Relaxed surfaces of Mn3FeGe2 (Ibam)

Miller indices refer to the conventional cell with roughly a = 5.0 Å, b = 13.1 Å, c = 5.0 Å. A slab's termination, or an adsorbate's site, needn't be the most stable one. Unless it was free, the lattice is the bulk crystal's, which may come from another functional.

A (010) slab with H added as an adsorbate (8 Fe, 16 Ge, 1 H and 24 Mn atoms, net moment 0.9 μB), relaxed in r2SCAN with the first 24 atoms held:
49
Lattice="5.2287 5.2313 0 -5.2287 5.2313 0 0 0 25.029" pbc="T T F"
Mn -1.372 2.616 5.939
Mn -3.856 5.231 5.939
Mn 1.372 5.231 5.939
Mn -1.372 7.847 5.939
Ge 1.278 2.616 6.193
Ge -1.278 5.231 6.193
Ge 3.951 5.231 6.193
Ge 1.278 7.847 6.193
Mn 0 1.308 8.031
Fe -2.614 3.923 8.041
Mn 0 3.923 8.031
Fe 2.614 3.923 8.041
Fe -2.614 6.539 8.041
Mn 0 6.539 8.031
Fe 2.614 6.539 8.041
Mn 0 9.155 8.031
Ge -1.3 2.616 9.75
Ge -3.929 5.231 9.75
Ge 1.3 5.231 9.75
Ge -1.3 7.847 9.75
Mn 1.323 2.616 10.251
Mn -1.323 5.231 10.251
Mn 3.906 5.231 10.251
Mn 1.323 7.847 10.251
Mn -1.279 2.616 12.28
Mn -3.929 5.231 12.279
Mn 1.3 5.232 12.279
Mn -1.277 7.847 12.279
Ge 1.33 2.616 12.78
Ge -1.304 5.231 12.784
Ge 3.925 5.231 12.784
Ge 1.328 7.847 12.788
Fe 0.015 1.309 14.476
Mn -2.604 3.922 14.504
Fe 0.015 3.922 14.476
Mn 2.626 3.921 14.492
Mn -2.603 6.541 14.492
Fe 0.013 6.54 14.49
Mn 2.625 6.54 14.504
Fe 0.013 9.153 14.49
Ge -1.317 2.616 16.316
Ge -3.887 5.231 16.317
Ge 1.341 5.231 16.317
Ge -1.314 7.847 16.317
Mn 1.258 2.616 16.602
Mn -1.231 5.23 16.588
Mn 3.997 5.232 16.588
Mn 1.267 7.847 16.709
H 1.404 7.847 18.324

A (010) slab with N added as an adsorbate (8 Fe, 16 Ge, 24 Mn and 1 N atoms, net moment 1.5 μB), relaxed in r2SCAN with the first 24 atoms held:
49
Lattice="5.2287 5.2313 0 -5.2287 5.2313 0 0 0 25.029" pbc="T T F"
Mn -1.372 2.616 5.939
Mn -3.856 5.231 5.939
Mn 1.372 5.231 5.939
Mn -1.372 7.847 5.939
Ge 1.278 2.616 6.193
Ge -1.278 5.231 6.193
Ge 3.951 5.231 6.193
Ge 1.278 7.847 6.193
Mn 0 1.308 8.031
Fe -2.614 3.923 8.041
Mn 0 3.923 8.031
Fe 2.614 3.923 8.041
Fe -2.614 6.539 8.041
Mn 0 6.539 8.031
Fe 2.614 6.539 8.041
Mn 0 9.155 8.031
Ge -1.3 2.616 9.75
Ge -3.929 5.231 9.75
Ge 1.3 5.231 9.75
Ge -1.3 7.847 9.75
Mn 1.323 2.616 10.251
Mn -1.323 5.231 10.251
Mn 3.906 5.231 10.251
Mn 1.323 7.847 10.251
Mn -1.299 2.608 12.279
Mn -3.955 5.234 12.279
Mn 1.27 5.244 12.276
Mn -1.295 7.829 12.276
Ge 1.315 2.626 12.762
Ge -1.344 5.2 12.809
Ge 3.889 5.216 12.763
Ge 1.319 7.872 12.809
Fe -0.013 1.305 14.402
Fe -0.016 3.881 14.501
Mn 2.601 3.921 14.467
Mn -2.655 6.534 14.499
Fe -0.013 6.536 14.481
Mn 2.628 6.538 14.499
Fe -0.012 9.191 14.501
Mn -2.628 3.921 14.617
Ge 1.324 5.232 16.284
Ge -1.353 7.84 16.285
Ge -1.241 2.498 16.362
Ge -4.018 5.344 16.361
Mn 1.292 2.675 16.569
Mn 3.907 5.166 16.57
Mn -1.211 5.256 16.596
Mn 1.184 7.813 16.596
N -2.631 3.922 16.823

A (010) slab with N added as an adsorbate (8 Fe, 16 Ge, 24 Mn and 1 N atoms, net moment 1.2 μB), relaxed in r2SCAN with the first 24 atoms held:
49
Lattice="5.2287 5.2313 0 -5.2287 5.2313 0 0 0 25.029" pbc="T T F"
Mn -1.372 2.616 5.939
Mn -3.856 5.231 5.939
Mn 1.372 5.231 5.939
Mn -1.372 7.847 5.939
Ge 1.278 2.616 6.193
Ge -1.278 5.231 6.193
Ge 3.951 5.231 6.193
Ge 1.278 7.847 6.193
Mn 0 1.308 8.031
Fe -2.614 3.923 8.041
Mn 0 3.923 8.031
Fe 2.614 3.923 8.041
Fe -2.614 6.539 8.041
Mn 0 6.539 8.031
Fe 2.614 6.539 8.041
Mn 0 9.155 8.031
Ge -1.3 2.616 9.75
Ge -3.929 5.231 9.75
Ge 1.3 5.231 9.75
Ge -1.3 7.847 9.75
Mn 1.323 2.616 10.251
Mn -1.323 5.231 10.251
Mn 3.906 5.231 10.251
Mn 1.323 7.847 10.251
Mn -1.295 2.614 12.277
Mn -3.943 5.23 12.277
Mn 1.302 5.218 12.275
Mn -1.311 7.857 12.274
Ge 1.288 2.598 12.807
Ge -1.314 5.24 12.762
Ge 3.932 5.246 12.807
Ge 1.305 7.835 12.762
Mn -2.62 3.922 14.428
Fe -0.039 3.923 14.493
Mn 2.609 3.922 14.495
Mn -2.621 6.515 14.505
Fe -0.005 6.537 14.457
Mn 2.612 6.56 14.505
Fe 0.028 9.151 14.493
Fe -0.005 1.305 14.606
Ge 1.306 5.249 16.281
Ge -1.317 7.825 16.282
Ge -1.416 2.693 16.368
Ge -3.822 5.15 16.368
Mn 1.33 2.696 16.596
Mn 3.888 5.148 16.595
Mn -1.228 5.258 16.557
Mn 1.218 7.815 16.558
N -0.003 1.305 16.901

A (010) slab (8 Fe, 16 Ge and 24 Mn atoms, net moment 0.1 μB), relaxed in r2SCAN with the first 24 atoms held:
48
Lattice="5.2287 5.2313 0 -5.2287 5.2313 0 0 0 25.029" pbc="T T F"
Mn -1.372 2.616 5.939
Mn -3.856 5.231 5.939
Mn 1.372 5.231 5.939
Mn -1.372 7.847 5.939
Ge 1.278 2.616 6.193
Ge -1.278 5.231 6.193
Ge 3.951 5.231 6.193
Ge 1.278 7.847 6.193
Mn 0 1.308 8.031
Fe -2.614 3.923 8.041
Mn 0 3.923 8.031
Fe 2.614 3.923 8.041
Fe -2.614 6.539 8.041
Mn 0 6.539 8.031
Fe 2.614 6.539 8.041
Mn 0 9.155 8.031
Ge -1.3 2.616 9.75
Ge -3.929 5.231 9.75
Ge 1.3 5.231 9.75
Ge -1.3 7.847 9.75
Mn 1.323 2.616 10.251
Mn -1.323 5.231 10.251
Mn 3.906 5.231 10.251
Mn 1.323 7.847 10.251
Mn -1.299 2.614 12.281
Mn -3.947 5.229 12.281
Mn 1.282 5.229 12.281
Mn -1.3 7.845 12.281
Ge 1.305 2.614 12.784
Ge -1.322 5.229 12.784
Ge 3.906 5.229 12.784
Ge 1.305 7.844 12.784
Fe -0.009 1.306 14.494
Mn -2.623 3.921 14.504
Fe -0.009 3.921 14.495
Mn 2.605 3.921 14.504
Mn -2.624 6.537 14.504
Fe -0.009 6.537 14.495
Mn 2.606 6.536 14.504
Fe -0.009 9.152 14.495
Ge -1.343 2.613 16.348
Ge -3.905 5.229 16.348
Ge 1.324 5.229 16.348
Ge -1.344 7.844 16.348
Mn 1.235 2.614 16.604
Mn -1.255 5.228 16.605
Mn 3.974 5.228 16.604
Mn 1.235 7.845 16.605

A (010) slab with C added as an adsorbate (1 C, 8 Fe, 16 Ge and 24 Mn atoms, net moment 1.7 μB), relaxed in r2SCAN with the first 24 atoms held:
49
Lattice="5.2287 5.2313 0 -5.2287 5.2313 0 0 0 25.029" pbc="T T F"
Mn -1.372 2.616 5.939
Mn -3.856 5.231 5.939
Mn 1.372 5.231 5.939
Mn -1.372 7.847 5.939
Ge 1.278 2.616 6.193
Ge -1.278 5.231 6.193
Ge 3.951 5.231 6.193
Ge 1.278 7.847 6.193
Mn 0 1.308 8.031
Fe -2.614 3.923 8.041
Mn 0 3.923 8.031
Fe 2.614 3.923 8.041
Fe -2.614 6.539 8.041
Mn 0 6.539 8.031
Fe 2.614 6.539 8.041
Mn 0 9.155 8.031
Ge -1.3 2.616 9.75
Ge -3.929 5.231 9.75
Ge 1.3 5.231 9.75
Ge -1.3 7.847 9.75
Mn 1.323 2.616 10.251
Mn -1.323 5.231 10.251
Mn 3.906 5.231 10.251
Mn 1.323 7.847 10.251
Mn -1.279 2.632 12.276
Mn -3.937 5.239 12.28
Mn 1.279 5.215 12.276
Mn -1.291 7.84 12.28
Ge 1.33 2.591 12.811
Ge 3.908 5.233 12.765
Ge -1.33 5.256 12.811
Ge 1.32 7.845 12.765
Fe 0 9.155 14.436
Fe 0.002 1.265 14.495
Mn -2.647 3.933 14.499
Fe 0 3.923 14.479
Mn 2.647 3.914 14.499
Mn 2.614 6.539 14.461
Fe -0.002 6.582 14.495
Mn -2.614 6.539 14.619
Ge -1.345 2.615 16.274
Ge 1.345 5.232 16.274
Ge -4.002 5.125 16.433
Ge -1.227 7.953 16.433
Mn 1.179 2.657 16.594
Mn -1.179 5.19 16.594
Mn 3.918 5.295 16.573
Mn 1.311 7.784 16.573
C -2.614 6.539 16.734

A (010) slab with C added as an adsorbate (1 C, 8 Fe, 16 Ge and 24 Mn atoms, net moment 1.2 μB), relaxed in r2SCAN with the first 24 atoms held:
49
Lattice="5.2287 5.2313 0 -5.2287 5.2313 0 0 0 25.029" pbc="T T F"
Mn -1.372 2.616 5.939
Mn -3.856 5.231 5.939
Mn 1.372 5.231 5.939
Mn -1.372 7.847 5.939
Ge 1.278 2.616 6.193
Ge -1.278 5.231 6.193
Ge 3.951 5.231 6.193
Ge 1.278 7.847 6.193
Mn 0 1.308 8.031
Fe -2.614 3.923 8.041
Mn 0 3.923 8.031
Fe 2.614 3.923 8.041
Fe -2.614 6.539 8.041
Mn 0 6.539 8.031
Fe 2.614 6.539 8.041
Mn 0 9.155 8.031
Ge -1.3 2.616 9.75
Ge -3.929 5.231 9.75
Ge 1.3 5.231 9.75
Ge -1.3 7.847 9.75
Mn 1.323 2.616 10.251
Mn -1.323 5.231 10.251
Mn 3.906 5.231 10.251
Mn 1.323 7.847 10.251
Mn -1.286 2.612 12.281
Mn -3.943 5.235 12.281
Mn 1.309 5.222 12.276
Mn -1.309 7.856 12.276
Ge 1.29 2.601 12.8
Ge -1.316 5.232 12.773
Ge 3.938 5.246 12.8
Ge 1.316 7.846 12.773
Mn -2.614 3.923 14.476
Fe -0.036 3.919 14.496
Mn 2.614 3.923 14.476
Mn -2.626 6.512 14.505
Fe 0 6.539 14.459
Mn 2.626 6.567 14.505
Fe 0.036 9.159 14.496
Fe 0 1.308 14.616
Ge 1.315 5.252 16.268
Ge -1.315 7.826 16.268
Ge -1.422 2.713 16.481
Ge -3.807 5.134 16.481
Mn 1.349 2.723 16.593
Mn 3.88 5.123 16.593
Mn -1.21 5.278 16.575
Mn 1.21 7.8 16.575
C 0 1.308 16.682

A (010) slab with O added as an adsorbate (8 Fe, 16 Ge, 24 Mn and 1 O atoms, net moment 0.7 μB), relaxed in r2SCAN with the first 24 atoms held:
49
Lattice="5.2287 5.2313 0 -5.2287 5.2313 0 0 0 25.029" pbc="T T F"
Mn -1.372 2.616 5.939
Mn -3.856 5.231 5.939
Mn 1.372 5.231 5.939
Mn -1.372 7.847 5.939
Ge 1.278 2.616 6.193
Ge -1.278 5.231 6.193
Ge 3.951 5.231 6.193
Ge 1.278 7.847 6.193
Mn 0 1.308 8.031
Fe -2.614 3.923 8.041
Mn 0 3.923 8.031
Fe 2.614 3.923 8.041
Fe -2.614 6.539 8.041
Mn 0 6.539 8.031
Fe 2.614 6.539 8.041
Mn 0 9.155 8.031
Ge -1.3 2.616 9.75
Ge -3.929 5.231 9.75
Ge 1.3 5.231 9.75
Ge -1.3 7.847 9.75
Mn 1.323 2.616 10.251
Mn -1.323 5.231 10.251
Mn 3.906 5.231 10.251
Mn 1.323 7.847 10.251
Mn -1.311 2.602 12.277
Mn -3.959 5.218 12.277
Mn 1.27 5.223 12.275
Mn -1.297 7.85 12.273
Ge 1.276 2.608 12.78
Ge -1.333 5.2 12.78
Ge 3.883 5.237 12.786
Ge 1.313 7.822 12.785
Mn -2.638 6.527 14.437
Fe -0.034 9.122 14.44
Fe -0.064 1.296 14.53
Mn -2.631 3.875 14.533
Fe -0.023 3.907 14.496
Mn 2.58 3.935 14.488
Fe -0.011 6.516 14.477
Mn 2.587 6.53 14.543
Ge -3.891 5.259 16.145
Ge -1.436 7.759 16.229
Ge -1.381 2.584 16.385
Ge 1.328 5.26 16.354
Mn 1.197 2.684 16.565
Mn -1.211 5.198 16.564
Mn 3.974 5.1 16.74
Mn 1.094 7.903 16.739
O 0.499 9.693 17.588
